Relaxed crystal structures

Ag2PbTe2S (Cmc21), relaxed in r2SCAN+rVV10:
{"group": "Cmc2_1", "cell": {"a": 13.467, "b": 7.536, "c": 7.271}, "sites": [["Ag", "8b", 0.15, 0.1834, 0], ["Pb", "4a", 0, 0.3319, 0.4893], ["Te", "8b", 0.1744, 0.1607, 0.6255], ["S", "4a", 0, 0.3412, 0.1205]]}

Au2SnTe2S (Cmc21), relaxed in r2SCAN+rVV10:
{"group": "Cmc2_1", "cell": {"a": 13.773, "b": 7.173, "c": 7.025}, "sites": [["Au", "8b", 0.1232, 0.1596, 0], ["Sn", "4a", 0, 0.3298, 0.5307], ["Te", "8b", 0.1754, 0.1808, 0.637], ["S", "4a", 0, 0.3433, 0.1637]]}

Ag2SiTe2S (Cmc21), relaxed in r2SCAN+rVV10:
{"group": "Cmc2_1", "cell": {"a": 13.038, "b": 7.343, "c": 6.628}, "sites": [["Ag", "8b", 0.1336, 0.1578, 0], ["Si", "4a", 0, 0.3622, 0.5008], ["Te", "8b", 0.1604, 0.2054, 0.5922], ["S", "4a", 0, 0.3707, 0.1531]]}
